Relaxed structures from a DFT study of Rh(CH2CHCH2)(CO) adsorbed on Al/Rh-terminated RhAl(110)

They can include metastable forms and reference structures, such as a clean host or a free molecule. Learned potentials proposed many of the starting structures, and made any amorphous part.

A slab (Al32C4H5ORh33), relaxed in rev-vdW-DF2 with the first 32 atoms held:
75
Lattice="10.3569 0 0 -3.4523 9.7646 0 0 0 25" pbc="T T F"
Rh 0.863 1.221 6
Al 3.452 1.221 6
Rh 6.042 1.221 6
Al 8.631 1.221 6
Al 0 3.662 6
Rh 2.589 3.662 6
Al 5.178 3.662 6
Rh 7.768 3.662 6
Rh -0.863 6.103 6
Al 1.726 6.103 6
Rh 4.315 6.103 6
Al 6.905 6.103 6
Al -1.726 8.544 6
Rh 0.863 8.544 6
Al 3.452 8.544 6
Rh 6.042 8.544 6
Al 0 0 8.114
Rh 2.589 0 8.114
Al 5.178 0 8.114
Rh 7.768 0 8.114
Rh -0.863 2.441 8.114
Al 1.726 2.441 8.114
Rh 4.315 2.441 8.114
Al 6.905 2.441 8.114
Al -1.726 4.882 8.114
Rh 0.863 4.882 8.114
Al 3.452 4.882 8.114
Rh 6.042 4.882 8.114
Rh -2.589 7.324 8.114
Al 0 7.324 8.114
Rh 2.589 7.324 8.114
Al 5.179 7.324 8.114
Rh 0.861 1.218 10.187
Rh 6.022 1.235 10.197
Al 8.621 1.216 10.243
Rh 2.563 3.676 10.204
Rh 7.767 3.663 10.181
Rh -0.823 6.078 10.214
Rh 4.315 6.101 10.192
Al 6.911 6.111 10.238
Al -1.73 8.534 10.233
Rh 0.865 8.545 10.179
Rh 6.035 8.549 10.18
Al 3.454 8.553 10.244
Al 3.452 1.228 10.259
Al -0.007 3.649 10.256
Al 5.171 3.666 10.258
Al 1.74 6.116 10.26
Rh 9.466 2.427 12.246
Rh 6.079 4.899 12.246
Rh -2.586 7.326 12.239
Rh -0.874 9.727 12.237
Rh 7.759 0.005 12.254
Rh 4.318 2.455 12.289
Rh 2.595 7.358 12.251
Al 5.171 0.009 12.422
Al 1.685 2.336 12.385
Al 6.901 2.441 12.42
Rh 0.839 4.913 12.39
Al 3.533 4.946 12.41
Al 8.615 4.896 12.415
Al -0.013 7.345 12.427
Al 5.199 7.35 12.449
Al 6.881 9.734 12.454
Rh 2.401 3.657 14.258
C 0.86 4.949 14.422
H 4.864 2.171 14.935
O 0.294 5.509 15.293
C 4.116 2.825 15.385
H 2.652 1.234 15.624
C 2.895 2.277 15.847
H 4.512 3.748 15.819
C 1.905 3.151 16.343
H 0.901 2.781 16.553
H 2.191 4.071 16.859

A slab (Al32C4H5ORh33), relaxed in rev-vdW-DF2 with the first 32 atoms held:
75
Lattice="10.3569 0 0 -3.4523 9.7646 0 0 0 25" pbc="T T F"
Rh 0.863 1.221 6
Al 3.452 1.221 6
Rh 6.042 1.221 6
Al 8.631 1.221 6
Al 0 3.662 6
Rh 2.589 3.662 6
Al 5.178 3.662 6
Rh 7.768 3.662 6
Rh -0.863 6.103 6
Al 1.726 6.103 6
Rh 4.315 6.103 6
Al 6.905 6.103 6
Al -1.726 8.544 6
Rh 0.863 8.544 6
Al 3.452 8.544 6
Rh 6.042 8.544 6
Al 0 0 8.114
Rh 2.589 0 8.114
Al 5.178 0 8.114
Rh 7.768 0 8.114
Rh -0.863 2.441 8.114
Al 1.726 2.441 8.114
Rh 4.315 2.441 8.114
Al 6.905 2.441 8.114
Al -1.726 4.882 8.114
Rh 0.863 4.882 8.114
Al 3.452 4.882 8.114
Rh 6.042 4.882 8.114
Rh -2.589 7.324 8.114
Al 0 7.324 8.114
Rh 2.589 7.324 8.114
Al 5.179 7.324 8.114
Rh 0.871 1.218 10.183
Rh 6.015 1.234 10.196
Al 8.632 1.209 10.236
Rh 2.582 3.67 10.196
Rh 7.74 3.678 10.197
Rh -0.837 6.083 10.203
Rh 4.346 6.088 10.199
Al -1.724 8.54 10.24
Rh 6.049 8.537 10.175
Rh 0.857 8.553 10.179
Al 3.455 8.553 10.231
Al 3.457 1.23 10.28
Al -0.003 3.655 10.253
Al 5.172 3.655 10.295
Al 1.723 6.114 10.259
Al 6.915 6.104 10.265
Rh 9.477 2.42 12.232
Rh -2.575 7.329 12.246
Rh 2.604 7.374 12.228
Rh 4.322 9.744 12.246
Al 3.459 4.982 12.303
Rh -0.86 9.736 12.259
Al 1.699 2.355 12.352
Rh 4.388 2.432 12.381
Al 6.958 2.38 12.364
Rh 0.793 4.916 12.362
Rh 6.078 4.87 12.423
Al 8.627 4.881 12.386
Al 0.006 7.346 12.42
Al 5.2 7.342 12.419
Al 6.887 9.741 12.446
Al 5.192 0.003 12.451
Rh 2.544 3.748 14.099
C 5.748 3.764 14.548
C 1.019 4.835 14.555
C 5.832 5.175 14.615
C 4.505 2.985 14.67
H 6.673 3.204 14.754
H 4.921 5.72 14.883
H 4.675 1.961 15.02
H 6.757 5.623 14.983
O 0.365 5.338 15.39
H 3.831 3.479 15.479

A slab (Al32C4H5ORh33), relaxed in rev-vdW-DF2 with the first 32 atoms held:
75
Lattice="10.3569 0 0 -3.4523 9.7646 0 0 0 25" pbc="T T F"
Rh 0.863 1.221 6
Al 3.452 1.221 6
Rh 6.042 1.221 6
Al 8.631 1.221 6
Al 0 3.662 6
Rh 2.589 3.662 6
Al 5.178 3.662 6
Rh 7.768 3.662 6
Rh -0.863 6.103 6
Al 1.726 6.103 6
Rh 4.315 6.103 6
Al 6.905 6.103 6
Al -1.726 8.544 6
Rh 0.863 8.544 6
Al 3.452 8.544 6
Rh 6.042 8.544 6
Al 0 0 8.114
Rh 2.589 0 8.114
Al 5.178 0 8.114
Rh 7.768 0 8.114
Rh -0.863 2.441 8.114
Al 1.726 2.441 8.114
Rh 4.315 2.441 8.114
Al 6.905 2.441 8.114
Al -1.726 4.882 8.114
Rh 0.863 4.882 8.114
Al 3.452 4.882 8.114
Rh 6.042 4.882 8.114
Rh -2.589 7.324 8.114
Al 0 7.324 8.114
Rh 2.589 7.324 8.114
Al 5.179 7.324 8.114
Rh 0.871 1.212 10.22
Rh 6.037 1.222 10.179
Rh 7.791 3.647 10.197
Rh 2.584 3.66 10.188
Al 5.184 3.669 10.235
Rh -0.864 6.108 10.18
Al 1.733 6.11 10.238
Rh 4.319 6.1 10.173
Al 6.902 6.096 10.233
Al 3.448 8.536 10.235
Rh 6.041 8.547 10.188
Rh 0.841 8.559 10.194
Al 3.447 1.218 10.283
Al 8.627 1.221 10.263
Al 0.001 3.668 10.263
Al -1.723 8.549 10.28
Rh 4.348 2.476 12.245
Rh 0.868 4.93 12.246
Rh 6.043 4.886 12.241
Rh 2.587 7.329 12.236
Rh 7.756 7.284 12.245
Rh 4.276 9.747 12.241
Rh 9.439 2.49 12.346
Rh 2.619 0.003 12.42
Al 1.782 2.524 12.376
Al 6.886 2.452 12.422
Al 3.472 4.919 12.448
Al 8.618 4.898 12.425
Al 0.008 7.333 12.404
Al 5.154 7.294 12.446
Al 6.844 9.677 12.376
Al 1.728 9.753 12.396
Rh 0.722 1.318 14.161
C -0.806 2.376 14.604
C -0.29 9.557 14.597
H 0.221 8.592 14.731
H 3.843 0.614 14.861
C -1.553 9.624 15.338
O 8.78 2.83 15.363
H -2.136 8.696 15.371
C 1.501 0.925 16.16
H 2.188 1.751 16.367
H 0.688 0.786 16.874

A slab (Al32C4H5ORh33), relaxed in rev-vdW-DF2 with the first 32 atoms held:
75
Lattice="10.3569 0 0 -3.4523 9.7646 0 0 0 25" pbc="T T F"
Rh 0.863 1.221 6
Al 3.452 1.221 6
Rh 6.042 1.221 6
Al 8.631 1.221 6
Al 0 3.662 6
Rh 2.589 3.662 6
Al 5.178 3.662 6
Rh 7.768 3.662 6
Rh -0.863 6.103 6
Al 1.726 6.103 6
Rh 4.315 6.103 6
Al 6.905 6.103 6
Al -1.726 8.544 6
Rh 0.863 8.544 6
Al 3.452 8.544 6
Rh 6.042 8.544 6
Al 0 0 8.114
Rh 2.589 0 8.114
Al 5.178 0 8.114
Rh 7.768 0 8.114
Rh -0.863 2.441 8.114
Al 1.726 2.441 8.114
Rh 4.315 2.441 8.114
Al 6.905 2.441 8.114
Al -1.726 4.882 8.114
Rh 0.863 4.882 8.114
Al 3.452 4.882 8.114
Rh 6.042 4.882 8.114
Rh -2.589 7.324 8.114
Al 0 7.324 8.114
Rh 2.589 7.324 8.114
Al 5.179 7.324 8.114
Rh 0.865 1.222 10.193
Rh 6.022 1.234 10.197
Al 8.623 1.217 10.244
Rh 2.568 3.682 10.204
Rh 7.768 3.66 10.179
Rh -0.826 6.074 10.214
Rh 4.317 6.107 10.186
Al 6.913 6.111 10.232
Al -1.731 8.536 10.238
Rh 0.862 8.544 10.181
Rh 6.035 8.549 10.18
Al 3.454 8.555 10.243
Al 3.446 1.227 10.258
Al -0.007 3.644 10.26
Al 5.172 3.659 10.259
Al 1.736 6.114 10.256
Rh 6.074 4.906 12.237
Rh 7.767 7.321 12.239
Rh 2.593 7.356 12.246
Rh -0.866 9.725 12.247
Rh 7.76 0.007 12.254
Rh 4.304 2.435 12.288
Rh 9.464 2.425 12.251
Al 5.178 0.004 12.42
Al 1.694 2.345 12.412
Al 6.895 2.446 12.421
Rh 0.826 4.895 12.391
Al 8.607 4.888 12.427
Al 3.538 4.958 12.383
Al -0.018 7.335 12.415
Al 6.887 9.737 12.448
Al 5.2 7.356 12.454
Rh 2.536 3.847 14.258
C 0.803 4.867 14.422
H 4.775 2.041 14.929
O 0.088 5.214 15.294
C 3.906 2.521 15.382
H 4.902 4.441 15.618
H 3.176 1.833 15.82
C 4.005 3.856 15.843
C 2.847 4.488 16.342
H 2.853 5.559 16.55
H 2.082 3.907 16.864

A slab (Al32C4H5ORh33), relaxed in rev-vdW-DF2 with the first 32 atoms held:
75
Lattice="10.3569 0 0 -3.4523 9.7646 0 0 0 25" pbc="T T F"
Rh 0.863 1.221 6
Al 3.452 1.221 6
Rh 6.042 1.221 6
Al 8.631 1.221 6
Al 0 3.662 6
Rh 2.589 3.662 6
Al 5.178 3.662 6
Rh 7.768 3.662 6
Rh -0.863 6.103 6
Al 1.726 6.103 6
Rh 4.315 6.103 6
Al 6.905 6.103 6
Al -1.726 8.544 6
Rh 0.863 8.544 6
Al 3.452 8.544 6
Rh 6.042 8.544 6
Al 0 0 8.114
Rh 2.589 0 8.114
Al 5.178 0 8.114
Rh 7.768 0 8.114
Rh -0.863 2.441 8.114
Al 1.726 2.441 8.114
Rh 4.315 2.441 8.114
Al 6.905 2.441 8.114
Al -1.726 4.882 8.114
Rh 0.863 4.882 8.114
Al 3.452 4.882 8.114
Rh 6.042 4.882 8.114
Rh -2.589 7.324 8.114
Al 0 7.324 8.114
Rh 2.589 7.324 8.114
Al 5.179 7.324 8.114
Rh 0.888 1.198 10.199
Rh 6.021 1.241 10.197
Al 8.623 1.215 10.231
Rh 2.579 3.666 10.196
Rh 7.758 3.665 10.179
Rh -0.836 6.085 10.203
Rh 4.321 6.097 10.183
Al 6.909 6.103 10.24
Al 3.464 8.547 10.236
Rh 6.051 8.54 10.175
Rh 0.839 8.565 10.197
Al 3.456 1.23 10.295
Al -0.011 3.661 10.259
Al 5.171 3.654 10.28
Al 1.731 6.109 10.253
Al -1.724 8.534 10.265
Rh 7.791 0.001 12.245
Rh 9.452 2.411 12.228
Rh 2.604 7.346 12.232
Rh 7.767 7.308 12.246
Al 1.636 2.401 12.304
Rh 6.07 4.889 12.259
Rh 4.349 2.377 12.381
Rh 0.808 4.937 12.363
Al 3.524 4.937 12.352
Al 8.611 4.87 12.421
Al 0 7.328 12.385
Al 5.196 7.348 12.446
Rh -0.837 9.734 12.422
Al 1.803 9.735 12.363
Al 6.895 9.738 12.419
Al 6.907 2.428 12.451
Rh 2.491 3.679 14.099
C 2.259 0.101 14.617
C 3.558 0.661 14.551
C 0.953 4.748 14.553
C 3.872 2.092 14.672
H 0.947 9.745 14.749
H 1.434 0.769 14.885
H 4.895 2.278 15.016
H -1.298 8.842 14.983
O 0.255 5.189 15.389
H 3.184 2.565 15.482
